Relaxed structures: Fd-3m ZnGa2O4(100) on Pbam PbZrO3(001)

2 cells of ZnGa2O4(100) on 1 of PbZrO3(001), with [011] along [100]; the film is strained by +0.3% and −0.1% in the plane and −0.1% along its normal. The learned potential PET-MAD placed the film on the substrate, for up to three pairs of terminations. DFT then relaxed up to 6 Å on each side of the interface, with the rest of the substrate held and the rest of the film rigid, and the same atoms of each slab alone.

The interface (36 Ga, 144 O, 24 Pb, 18 Zn and 24 Zr atoms), relaxed in r2SCAN+rVV10:
246
Lattice="5.8805 0 0 0 11.8044 0 0 0 57.6" pbc="T T F"
Pb 0.816 1.592 6.803
Pb 3.758 4.315 6.802
Pb 1.85 7.668 7.145
O 4.185 7.847 7.107
O 1.24 9.854 7.106
Pb 4.792 10.034 7.139
O 4.606 2.264 7.269
O 1.671 3.641 7.269
O 0.28 0.316 8.696
O 3.228 5.578 8.701
O 0.258 6.092 8.938
O 3.192 11.617 8.934
Zr 4.489 7.271 9.072
Zr 1.544 10.436 9.071
Zr 4.364 1.495 9.206
Zr 1.427 4.406 9.206
O 2.529 8.52 9.212
O 5.467 9.186 9.211
O 2.973 2.888 9.713
O 0.034 3.013 9.711
O 4.12 7.146 11.136
O 1.182 10.557 11.135
O 4.71 1.018 11.215
Pb 1.242 1.542 11.193
Pb 4.179 4.365 11.194
O 1.774 4.884 11.216
Pb 1.685 7.46 11.204
Pb 4.629 10.252 11.206
O 0.182 2.816 12.977
O 3.122 3.086 12.977
O 2.759 8.718 12.977
O 5.699 8.989 12.977
Zr 4.36 1.469 13.243
Zr 1.42 4.433 13.243
Zr 4.46 7.371 13.243
Zr 1.52 10.335 13.243
O 2.94 0 13.423
O 0 5.902 13.423
O 0 0 13.63
O 2.94 5.902 13.63
Pb 1.189 1.45 15.288
O 4.562 1.858 15.288
O 1.622 4.045 15.288
Pb 4.129 4.452 15.288
Pb 1.752 7.352 15.288
O 4.259 7.76 15.288
O 1.319 9.947 15.288
Pb 4.692 10.354 15.288
O 0 0 16.946
O 2.94 5.902 16.946
O 2.94 0 17.153
O 0 5.902 17.153
Zr 4.36 1.469 17.333
Zr 1.42 4.433 17.333
Zr 4.46 7.371 17.333
Zr 1.52 10.335 17.333
O 0.182 2.816 17.598
O 3.122 3.086 17.598
O 2.759 8.718 17.598
O 5.699 8.989 17.598
O 4.705 1.11 19.384
Pb 1.231 1.52 19.384
Pb 4.172 4.382 19.384
O 1.764 4.792 19.384
O 4.116 7.013 19.384
Pb 1.709 7.422 19.384
Pb 4.649 10.284 19.384
O 1.176 10.694 19.384
O 0.182 2.816 21.17
O 3.122 3.086 21.17
O 2.759 8.718 21.17
O 5.699 8.989 21.17
Zr 4.36 1.469 21.436
Zr 1.42 4.433 21.436
Zr 4.46 7.371 21.436
Zr 1.52 10.335 21.436
O 2.94 0 21.616
O 0 5.902 21.616
O 0 0 21.823
O 2.94 5.902 21.823
Pb 1.189 1.45 23.481
O 4.562 1.858 23.481
O 1.622 4.045 23.481
Pb 4.129 4.452 23.481
Pb 1.752 7.352 23.481
O 4.259 7.76 23.481
O 1.319 9.947 23.481
Pb 4.692 10.354 23.481
O 0 0 25.139
O 2.94 5.902 25.139
O 2.944 0.01 25.318
O 5.88 5.908 25.255
Zr 4.342 1.5 25.522
Zr 1.437 4.438 25.514
Zr 4.427 7.372 25.516
Zr 1.548 10.331 25.508
O 0.132 2.848 25.792
O 3.056 3.056 25.832
O 2.836 8.759 25.828
O 5.797 8.92 25.812
O 4.687 1.099 27.588
Pb 1.226 1.563 27.584
O 1.363 4.841 27.575
O 4.583 7.01 27.601
Pb 1.268 7.451 27.622
Pb 4.639 10.295 27.562
O 1.223 10.725 27.564
Pb 4.506 4.44 27.686
O 5.834 3.047 29.221
O 5.784 8.952 29.219
O 2.893 2.842 29.421
Zr 1.613 4.412 29.534
O 2.804 8.693 29.454
Zr 1.613 10.335 29.521
Zr 4.359 1.482 29.571
O 3.228 5.68 29.635
Zr 4.348 7.418 29.587
O 3.171 11.624 29.633
O 0.247 0.214 29.906
O 0.265 6.131 29.893
O 1.086 4.394 31.643
O 1.082 10.283 31.631
Ga 0.03 5.883 31.697
Ga 0.03 11.775 31.709
O 4.665 1.341 31.824
O 4.665 7.248 31.826
Zn 1.337 9.169 33.049
Zn 1.334 3.275 33.058
Ga 4.246 1.358 33.656
O 5.665 5.733 33.706
Ga 4.249 7.259 33.661
O 5.668 11.633 33.707
O 3.035 5.766 33.813
O 3.036 11.667 33.812
O 2.973 2.867 33.925
O 2.974 8.768 33.925
O 5.573 2.888 33.99
O 5.576 8.79 33.99
Ga 4.283 4.402 34.066
Ga 4.284 10.303 34.067
Zn 1.411 5.756 34.877
Zn 1.414 11.657 34.879
O 4.288 1.473 35.809
O 4.29 7.375 35.81
O 4.285 4.137 35.948
O 4.286 10.039 35.948
O 1.349 1.452 36.023
Ga 2.829 2.766 35.953
Ga 5.746 2.768 35.951
O 1.354 4.118 36.02
O 1.35 7.354 36.023
Ga 2.83 8.668 35.953
Ga 5.748 8.67 35.951
O 1.356 10.021 36.021
Zn 4.287 5.808 36.983
Zn 4.287 11.71 36.983
O 0.015 2.791 37.924
O 2.685 2.791 37.924
O 0.015 8.693 37.924
O 2.685 8.693 37.924
Ga 1.349 1.315 38.017
Ga 1.35 4.267 38.014
Ga 1.349 7.218 38.017
Ga 1.35 10.169 38.014
O 0.014 5.742 38.107
O 2.685 5.742 38.107
O 0.014 11.644 38.107
O 2.685 11.644 38.107
Zn 4.29 2.791 39.06
Zn 4.29 8.693 39.06
O 1.35 1.175 40.001
O 1.349 4.406 40.001
O 1.35 7.077 40.001
O 1.349 10.308 40.001
Ga 2.82 5.741 40.094
Ga 5.76 5.741 40.094
Ga 2.82 11.643 40.094
Ga 5.76 11.643 40.094
O 4.29 1.175 40.187
O 4.29 4.406 40.187
O 4.29 7.078 40.187
O 4.29 10.308 40.187
Zn 1.349 2.791 41.128
Zn 1.349 8.693 41.128
O 2.955 5.742 42.082
O 5.625 5.742 42.082
O 2.955 11.644 42.082
O 5.625 11.644 42.082
Ga 4.29 1.316 42.172
Ga 4.29 4.267 42.174
Ga 4.29 7.218 42.172
Ga 4.29 10.169 42.174
O 2.954 2.791 42.265
O 5.625 2.791 42.265
O 2.954 8.693 42.265
O 5.625 8.693 42.265
Zn 1.349 5.742 43.218
Zn 1.349 11.644 43.218
O 4.29 1.455 44.158
O 4.29 4.126 44.159
O 4.29 7.357 44.158
O 4.29 10.028 44.159
O 1.349 1.455 44.344
Ga 2.82 2.79 44.252
Ga 5.76 2.79 44.252
O 1.35 4.127 44.345
O 1.349 7.357 44.344
Ga 2.82 8.692 44.252
Ga 5.76 8.692 44.252
O 1.35 10.029 44.345
Zn 4.21 5.741 45.274
Zn 4.21 11.643 45.274
O 0.027 2.806 46.242
O 2.675 2.793 46.241
O 0.027 8.708 46.242
O 2.675 8.695 46.241
Ga 1.363 1.302 46.323
Ga 1.375 4.267 46.323
O 0.008 5.712 46.307
Ga 1.363 7.204 46.323
Ga 1.375 10.169 46.323
O 0.008 11.614 46.307
O 2.652 5.731 46.471
O 2.652 11.633 46.471
Zn 4.275 2.916 47.357
Zn 4.275 8.818 47.357
Ga 5.623 5.716 48.184
Ga 5.623 11.619 48.184
O 1.227 1.136 48.281
O 1.227 7.038 48.281
O 4.331 1.237 48.416
O 1.251 4.401 48.412
O 4.331 7.139 48.416
O 1.251 10.303 48.412
O 4.235 4.497 48.501
O 4.235 10.399 48.501
Ga 2.749 5.741 48.633
Ga 2.749 11.643 48.633
Zn 0.816 2.75 49.347
Zn 0.816 8.652 49.347
Ga 4.222 1.498 50.349
Ga 4.222 7.4 50.349
O 2.822 0.46 50.436
O 2.822 6.362 50.436
O 5.614 2.4 50.817
O 5.614 8.302 50.817

The strained slab of Fd-3m ZnGa2O4(100) alone (36 Ga, 72 O and 18 Zn atoms), relaxed in r2SCAN+rVV10:
126
Lattice="5.8805 0 0 0 11.8044 0 0 0 33.6" pbc="T T F"
O 1 4.471 7.125
O 1 10.373 7.124
O 4.873 1.319 7.501
O 4.873 7.221 7.501
Ga 0.063 5.846 7.576
Ga 0.063 11.748 7.576
Zn 1.327 3.383 8.591
Zn 1.327 9.285 8.591
Ga 4.29 1.409 9.307
Ga 4.29 7.311 9.307
O 3.056 5.815 9.448
O 3.056 11.717 9.448
O 2.962 2.912 9.533
O 5.69 5.724 9.511
O 2.962 8.815 9.533
O 5.69 11.626 9.511
O 5.598 2.939 9.65
O 5.599 8.841 9.65
Ga 4.274 4.425 9.752
Ga 4.274 10.328 9.752
Zn 1.473 5.782 10.585
Zn 1.473 11.685 10.585
O 4.29 1.512 11.46
O 4.29 7.414 11.46
Ga 2.829 2.792 11.614
Ga 5.758 2.804 11.61
O 4.273 4.16 11.625
Ga 2.829 8.694 11.614
Ga 5.758 8.706 11.61
O 4.273 10.062 11.625
O 1.36 1.486 11.697
O 1.37 4.144 11.699
O 1.36 7.388 11.697
O 1.371 10.046 11.699
Zn 4.297 5.845 12.647
Zn 4.297 11.747 12.647
O 0.022 2.817 13.592
O 2.692 2.817 13.592
O 0.022 8.72 13.592
O 2.692 8.72 13.592
Ga 1.357 1.342 13.685
Ga 1.357 4.293 13.682
Ga 1.357 7.244 13.685
Ga 1.357 10.195 13.682
O 0.022 5.769 13.775
O 2.692 5.769 13.775
O 0.022 11.671 13.775
O 2.692 11.671 13.775
Zn 4.297 2.817 14.728
Zn 4.297 8.72 14.728
O 1.357 1.202 15.669
O 1.357 4.433 15.669
O 1.357 7.104 15.669
O 1.357 10.335 15.669
Ga 2.827 5.768 15.762
Ga 5.767 5.768 15.762
Ga 2.827 11.67 15.762
Ga 5.767 11.67 15.762
O 4.297 1.202 15.855
O 4.297 4.433 15.855
O 4.297 7.104 15.855
O 4.297 10.335 15.855
Zn 1.357 2.817 16.797
Zn 1.357 8.72 16.797
Ga 4.297 1.342 17.84
Ga 4.297 4.293 17.842
O 2.962 5.768 17.75
O 5.632 5.768 17.75
Ga 4.297 7.244 17.84
Ga 4.297 10.195 17.842
O 2.962 11.671 17.75
O 5.632 11.671 17.75
O 2.962 2.817 17.933
O 5.633 2.818 17.933
O 2.962 8.72 17.933
O 5.633 8.72 17.933
Zn 1.357 5.769 18.886
Zn 1.357 11.671 18.886
O 4.297 1.482 19.826
O 4.297 4.153 19.827
O 4.297 7.384 19.826
O 4.297 10.055 19.827
Ga 2.827 2.817 19.92
Ga 5.767 2.817 19.92
Ga 2.827 8.719 19.92
Ga 5.767 8.719 19.92
O 1.357 1.482 20.012
O 1.357 4.153 20.013
O 1.357 7.384 20.012
O 1.357 10.055 20.013
Zn 4.218 5.768 20.942
Zn 4.218 11.67 20.942
O 0.034 2.833 21.91
O 2.683 2.82 21.909
O 0.034 8.735 21.91
O 2.683 8.722 21.909
Ga 1.37 1.328 21.991
Ga 1.383 4.293 21.991
O 0.016 5.738 21.975
Ga 1.37 7.231 21.991
Ga 1.383 10.196 21.991
O 0.016 11.64 21.975
O 2.659 5.757 22.139
O 2.659 11.659 22.139
Zn 4.282 2.942 23.025
Zn 4.282 8.845 23.025
O 1.234 1.163 23.949
Ga 5.63 5.743 23.852
O 1.234 7.065 23.949
Ga 5.63 11.645 23.852
O 4.338 1.263 24.084
O 1.259 4.428 24.08
O 4.338 7.165 24.084
O 1.259 10.33 24.08
O 4.243 4.523 24.169
O 4.243 10.425 24.169
Ga 2.756 5.767 24.302
Ga 2.756 11.67 24.302
Zn 0.824 2.776 25.015
Zn 0.824 8.678 25.015
Ga 4.229 1.524 26.017
Ga 4.229 7.427 26.017
O 2.83 0.487 26.104
O 2.83 6.389 26.104
O 5.622 2.426 26.485
O 5.622 8.328 26.485

The interface (36 Ga, 144 O, 24 Pb, 18 Zn and 24 Zr atoms), relaxed in r2SCAN+rVV10:
246
Lattice="5.8805 0 0 0 11.8044 0 0 0 57.6" pbc="T T F"
Pb 1.123 1.361 7.116
Pb 4.069 4.543 7.124
Pb 1.805 7.257 7.131
Pb 4.75 10.448 7.131
O 4.814 0.945 7.254
O 1.878 4.953 7.255
O 3.997 6.843 7.257
O 1.06 10.867 7.256
O 0.334 2.697 8.936
O 3.272 3.201 8.935
O 2.614 8.608 8.936
O 5.556 9.095 8.931
Zr 4.384 1.483 9.221
Zr 1.443 4.419 9.222
Zr 4.435 7.383 9.22
Zr 1.496 10.324 9.221
O 5.875 5.896 9.289
O 2.944 11.802 9.292
O 2.935 5.903 9.759
O 5.878 11.8 9.761
Pb 1.174 1.439 11.296
O 4.551 1.85 11.284
O 1.608 4.05 11.284
Pb 4.113 4.468 11.297
Pb 1.763 7.347 11.298
O 4.275 7.749 11.283
O 1.337 9.956 11.284
Pb 4.701 10.369 11.298
O 0 0 12.948
O 2.94 5.902 12.948
O 2.94 0 13.155
O 0 5.902 13.155
Zr 4.36 1.469 13.335
Zr 1.42 4.433 13.335
Zr 4.46 7.371 13.335
Zr 1.52 10.335 13.335
O 0.182 2.816 13.601
O 3.122 3.086 13.601
O 2.759 8.718 13.601
O 5.699 8.989 13.601
O 4.705 1.11 15.386
Pb 1.231 1.52 15.386
Pb 4.172 4.382 15.386
O 1.764 4.792 15.386
O 4.116 7.013 15.386
Pb 1.709 7.422 15.386
Pb 4.649 10.284 15.386
O 1.176 10.694 15.386
O 0.182 2.816 17.172
O 3.122 3.086 17.172
O 2.759 8.718 17.172
O 5.699 8.989 17.172
Zr 4.36 1.469 17.438
Zr 1.42 4.433 17.438
Zr 4.46 7.371 17.438
Zr 1.52 10.335 17.438
O 2.94 0 17.618
O 0 5.902 17.618
O 0 0 17.825
O 2.94 5.902 17.825
Pb 1.189 1.45 19.483
O 4.562 1.858 19.483
O 1.622 4.045 19.483
Pb 4.129 4.452 19.483
Pb 1.752 7.352 19.483
O 4.259 7.76 19.483
O 1.319 9.947 19.483
Pb 4.692 10.354 19.483
O 0 0 21.141
O 2.94 5.902 21.141
O 2.94 0 21.348
O 0 5.902 21.348
Zr 4.36 1.469 21.528
Zr 1.42 4.433 21.528
Zr 4.46 7.371 21.528
Zr 1.52 10.335 21.528
O 0.182 2.816 21.794
O 3.122 3.086 21.794
O 2.759 8.718 21.794
O 5.699 8.989 21.794
O 4.705 1.11 23.58
Pb 1.231 1.52 23.58
Pb 4.172 4.382 23.58
O 1.764 4.792 23.58
O 4.116 7.013 23.58
Pb 1.709 7.422 23.58
Pb 4.649 10.284 23.58
O 1.176 10.694 23.58
O 0.206 2.777 25.316
O 5.711 8.934 25.3
O 3.086 3.054 25.465
O 2.762 8.723 25.474
Zr 4.393 1.477 25.634
Zr 1.424 4.482 25.616
Zr 1.493 10.355 25.605
O 5.789 5.829 25.697
Zr 4.437 7.357 25.674
O 2.929 0.012 25.813
O 2.879 5.917 26.02
O 5.828 11.752 25.965
Pb 1.318 1.634 27.56
O 1.171 4.006 27.647
O 1.173 9.916 27.635
Pb 4.615 10.38 27.6
O 4.741 1.852 27.718
Pb 4.278 4.461 27.718
Pb 1.626 7.504 27.676
O 4.551 7.636 27.763
O 2.991 0.032 29.05
O 2.773 5.88 29.161
O 2.744 8.714 29.549
Zr 1.62 10.57 29.533
O 5.724 11.56 29.5
O 2.955 2.932 29.563
Zr 1.396 4.542 29.61
O 5.508 5.515 29.626
Zr 4.425 1.446 29.731
Zr 4.371 7.257 29.806
O 0.318 2.425 30.391
O 0.146 8.13 30.605
Ga 1.932 2.43 31.388
Ga 1.832 8.325 31.363
O 3.242 1.173 31.541
O 1.893 10.192 31.54
O 1.904 4.278 31.598
O 3.192 7.121 31.595
Zn 2.913 5.533 32.611
Zn 2.909 11.413 32.606
O 1.325 2.45 33.404
O 1.304 8.385 33.425
O 4.659 2.609 33.586
O 4.642 8.514 33.622
Ga 0.067 3.989 33.675
O 4.586 5.485 33.664
Ga 0.048 9.886 33.694
O 4.577 11.389 33.669
Ga 5.814 1.135 33.764
O 1.262 5.556 33.773
Ga 5.807 7.047 33.754
O 1.262 11.447 33.769
Zn 2.982 2.538 34.568
Zn 2.957 8.438 34.567
O 0.013 4.162 35.64
O 5.844 0.928 35.682
Ga 1.459 5.515 35.721
Ga 4.391 5.47 35.698
O 5.842 6.827 35.681
O 0.008 10.072 35.654
Ga 1.46 11.414 35.722
Ga 4.389 11.37 35.705
O 2.936 0.936 35.775
O 2.927 4.147 35.77
O 2.932 6.836 35.779
O 2.923 10.053 35.775
Zn 5.861 2.56 36.761
Zn 5.859 8.457 36.759
O 1.59 5.493 37.685
O 4.26 5.493 37.685
O 1.59 11.396 37.685
O 4.26 11.395 37.685
Ga 2.925 1.067 37.775
Ga 2.925 4.018 37.777
Ga 2.925 6.969 37.775
Ga 2.925 9.92 37.777
O 1.59 2.542 37.868
O 4.26 2.542 37.868
O 1.59 8.445 37.868
O 4.26 8.445 37.868
Zn 5.865 5.493 38.821
Zn 5.865 11.396 38.821
O 2.925 1.206 39.762
O 2.925 3.878 39.762
O 2.925 7.109 39.762
O 2.925 9.78 39.762
O 5.865 1.206 39.948
Ga 1.455 2.542 39.855
Ga 4.395 2.542 39.855
O 5.865 3.878 39.948
O 5.865 7.109 39.948
Ga 1.455 8.444 39.855
Ga 4.395 8.444 39.855
O 5.865 9.78 39.948
Zn 2.925 5.493 40.889
Zn 2.925 11.396 40.889
O 1.32 2.542 41.843
O 4.53 2.542 41.843
O 1.32 8.444 41.843
O 4.53 8.444 41.843
Ga 5.865 1.067 41.935
Ga 5.865 4.018 41.933
Ga 5.865 6.969 41.935
Ga 5.865 9.92 41.933
O 1.32 5.494 42.025
O 4.53 5.494 42.025
O 1.32 11.396 42.025
O 4.53 11.396 42.025
Zn 2.925 2.542 42.978
Zn 2.925 8.444 42.978
O 5.865 0.927 43.92
O 5.865 4.157 43.919
O 5.865 6.829 43.92
O 5.865 10.06 43.919
Ga 1.455 5.493 44.013
Ga 4.395 5.493 44.013
Ga 1.455 11.395 44.013
Ga 4.395 11.395 44.013
O 2.925 0.927 44.105
O 2.925 4.157 44.105
O 2.925 6.829 44.105
O 2.925 10.06 44.105
Zn 5.853 2.54 45.011
Zn 5.853 8.442 45.011
O 1.593 5.497 46.006
O 4.258 5.489 46.009
O 1.593 11.399 46.006
O 4.258 11.392 46.009
Ga 2.944 1.056 46.098
O 1.589 2.514 46.122
O 4.253 2.551 46.145
Ga 2.909 4.012 46.081
Ga 2.944 6.958 46.098
O 1.589 8.417 46.122
O 4.253 8.454 46.145
Ga 2.909 9.914 46.081
Zn 5.87 5.562 47.134
Zn 5.87 11.464 47.134
O 2.931 1.231 48.133
Ga 1.403 2.484 48.054
Ga 4.414 2.59 48.105
O 2.88 3.811 48.053
O 2.931 7.133 48.133
Ga 1.403 8.387 48.054
Ga 4.414 8.492 48.105
O 2.88 9.713 48.053
O 5.809 1.3 48.255
O 0.039 3.885 48.308
O 5.809 7.202 48.255
O 0.039 9.787 48.308
Zn 2.903 5.442 49.354
Zn 2.903 11.344 49.354
Ga 5.818 4.989 50.056
Ga 5.818 10.891 50.056
O 4.197 4.555 50.394
O 1.416 5.738 50.426
O 4.197 10.458 50.394
O 1.416 11.641 50.426

The strained slab of Fd-3m ZnGa2O4(100) alone (36 Ga, 72 O and 18 Zn atoms), relaxed in r2SCAN+rVV10:
126
Lattice="5.8805 0 0 0 11.8044 0 0 0 33.6" pbc="T T F"
O 2.681 1.235 7.226
O 3.228 6.794 7.214
O 3.07 10.062 7.255
O 1.133 4.217 7.749
Ga 3.267 8.438 7.719
Ga 1.889 2.622 7.787
Zn 2.56 5.573 8.392
Zn 2.833 11.532 8.358
O 4.393 8.5 9.423
O 4.607 2.622 9.455
Ga 0.001 4.092 9.466
O 1.112 8.491 9.451
O 1.308 2.459 9.627
O 4.487 5.527 9.603
O 1.176 11.435 9.645
Ga 5.711 7.074 9.724
Ga 5.762 9.941 9.664
O 4.471 11.454 9.666
Ga 5.759 1.155 9.762
O 1.218 5.685 9.791
Zn 3.025 2.567 10.638
Zn 2.723 8.462 10.637
O 5.801 4.2 11.56
Ga 4.304 5.489 11.629
O 5.719 6.883 11.643
O 5.77 10.087 11.602
O 5.777 0.942 11.668
Ga 1.355 5.53 11.7
Ga 1.379 11.43 11.663
Ga 4.299 11.409 11.68
O 2.859 0.948 11.764
O 2.852 4.18 11.758
O 2.836 6.867 11.772
O 2.825 10.079 11.753
Zn 5.79 2.622 12.711
Zn 5.776 8.484 12.746
Ga 2.843 1.092 13.748
O 1.508 5.519 13.658
O 4.178 5.519 13.658
Ga 2.843 6.995 13.748
O 1.508 11.421 13.658
O 4.178 11.421 13.658
O 1.508 2.568 13.841
O 4.179 2.568 13.841
Ga 2.843 4.043 13.75
O 1.508 8.47 13.841
O 4.179 8.47 13.841
Ga 2.843 9.946 13.75
Zn 5.784 5.519 14.794
Zn 5.784 11.421 14.794
O 2.843 1.232 15.735
O 2.844 3.903 15.735
O 2.843 7.134 15.735
O 2.844 9.805 15.735
Ga 1.373 2.567 15.828
Ga 4.314 2.567 15.828
Ga 1.373 8.469 15.828
Ga 4.314 8.469 15.828
O 5.783 1.232 15.92
O 5.784 3.903 15.921
O 5.783 7.134 15.92
O 5.784 9.806 15.921
Zn 2.843 5.519 16.862
Zn 2.843 11.421 16.862
O 1.238 2.567 17.816
O 4.449 2.568 17.816
O 1.238 8.47 17.816
O 4.449 8.47 17.816
Ga 5.784 1.092 17.907
Ga 5.784 4.043 17.905
Ga 5.784 6.995 17.907
Ga 5.784 9.946 17.905
O 1.238 5.519 17.998
O 4.448 5.519 17.998
O 1.238 11.421 17.998
O 4.448 11.421 17.998
Zn 2.843 2.568 18.951
Zn 2.843 8.47 18.951
O 5.784 0.952 19.892
O 5.783 4.183 19.892
O 5.784 6.854 19.892
O 5.783 10.085 19.892
Ga 1.373 5.518 19.985
Ga 4.313 5.518 19.985
Ga 1.373 11.42 19.985
Ga 4.313 11.42 19.985
O 2.844 0.952 20.078
O 2.843 4.183 20.078
O 2.844 6.854 20.078
O 2.843 10.085 20.078
Zn 5.771 2.565 20.984
Zn 5.771 8.467 20.984
O 1.512 5.522 21.979
O 4.176 5.515 21.982
O 1.512 11.424 21.979
O 4.176 11.417 21.982
Ga 2.863 1.081 22.071
O 1.507 2.54 22.095
O 4.171 2.577 22.118
Ga 2.827 4.038 22.054
Ga 2.863 6.984 22.071
O 1.507 8.442 22.095
O 4.171 8.479 22.118
Ga 2.827 9.94 22.054
Zn 5.788 5.588 23.107
Zn 5.788 11.49 23.107
Ga 1.321 2.51 24.027
O 2.798 3.836 24.026
Ga 1.321 8.412 24.027
O 2.798 9.738 24.026
O 2.85 1.256 24.106
Ga 4.332 2.615 24.078
O 2.85 7.159 24.106
Ga 4.332 8.518 24.078
O 5.728 1.325 24.228
O 5.728 7.228 24.228
O 5.838 3.91 24.281
O 5.838 9.812 24.281
Zn 2.821 5.467 25.327
Zn 2.821 11.369 25.327
Ga 5.737 5.014 26.029
Ga 5.737 10.916 26.029
O 4.115 4.581 26.367
O 1.334 5.764 26.398
O 4.115 10.483 26.367
O 1.334 11.666 26.398
